Relaxed surfaces of CdBiSbO6 (P312)

Miller indices refer to the conventional cell with roughly a = 5.4 Å, c = 4.8 Å. A slab's termination, or an adsorbate's site, needn't be the most stable one. Unless it was free, the lattice is the bulk crystal's, which may come from another functional.

A (0001) slab (6 Bi, 6 Cd, 36 O and 6 Sb atoms), relaxed in r2SCAN:
54
Lattice="5.4008 0 0 0 9.3544 0 0 0 28.8679" pbc="T T F"
Cd 0.025 9.352 8.107
O 2.115 0.041 8.413
O 4.297 1.753 8.416
O 1.696 2.806 8.434
O 4.704 4.767 8.521
O 1.589 6.473 8.487
O 4.412 7.534 8.465
Sb 2.684 1.586 9.592
Bi 0.015 3.168 9.564
Sb 0.009 6.211 9.623
Bi 2.682 7.744 9.65
O 3.506 0.071 10.63
O 0.975 1.563 10.642
O 3.622 2.942 10.697
O 0.844 7.721 10.697
O 0.8 4.754 10.752
O 3.753 6.333 10.76
Cd 2.718 4.658 12.015
Cd 5.386 0.018 12.072
O 1.964 0.069 13.327
O 4.357 1.66 13.327
O 1.779 2.939 13.314
O 4.65 4.751 13.328
O 1.668 6.339 13.329
O 4.487 7.639 13.343
Sb 2.697 1.561 14.438
Bi 0.001 3.12 14.425
Sb 0.003 6.238 14.429
Bi 2.7 7.797 14.443
O 3.451 0.073 15.54
O 1.033 1.662 15.539
O 3.614 2.962 15.525
O 0.737 4.746 15.541
O 3.745 6.337 15.541
O 0.921 7.616 15.554
Cd 2.715 4.696 16.796
Cd 5.383 9.335 16.853
O 1.9 0.077 18.116
O 4.348 1.656 18.108
O 1.857 3.043 18.171
O 4.595 4.748 18.238
O 1.726 6.24 18.225
O 4.479 7.619 18.171
Sb 2.691 1.534 19.245
Bi 0.018 3.067 19.218
Sb 0.016 6.263 19.276
Bi 2.686 7.845 19.304
O 3.397 0.089 20.347
O 1.111 1.796 20.381
O 3.689 2.857 20.403
O 1.004 7.483 20.434
O 0.585 4.718 20.455
O 3.804 6.43 20.452
Cd 2.675 4.675 20.761

A (0001) slab (3 Bi, 3 Cd, 18 O and 3 Sb atoms), relaxed in r2SCAN with the first 9 atoms held:
27
Lattice="5.4008 0 0 -2.7004 4.6772 0 0 0 27.5701" pbc="T T F"
O 1.951 0.07 12.033
O 4.365 1.654 12.033
O 1.785 2.953 12.033
Sb 2.7 1.559 13.136
Bi 0 3.118 13.136
O 3.45 0.07 14.24
O 1.036 1.654 14.24
O 3.615 2.953 14.24
Cd 0 0 15.537
O 1.963 0.099 7.25
O 4.333 1.651 7.25
O 1.805 2.928 7.25
Bi 0 3.118 8.221
Sb 2.7 1.559 8.344
O 3.436 0.051 9.461
O 1.026 1.676 9.461
O 3.639 2.95 9.461
Cd 0 0 10.593
O 1.727 0.194 17.094
O 4.369 1.399 17.094
O 2.005 3.084 17.094
Bi 0 3.118 17.895
Sb 2.7 1.559 18.16
O 3.27 0.036 19.302
O 1.097 1.828 19.302
O 3.735 2.813 19.302
Cd 0 0 19.409
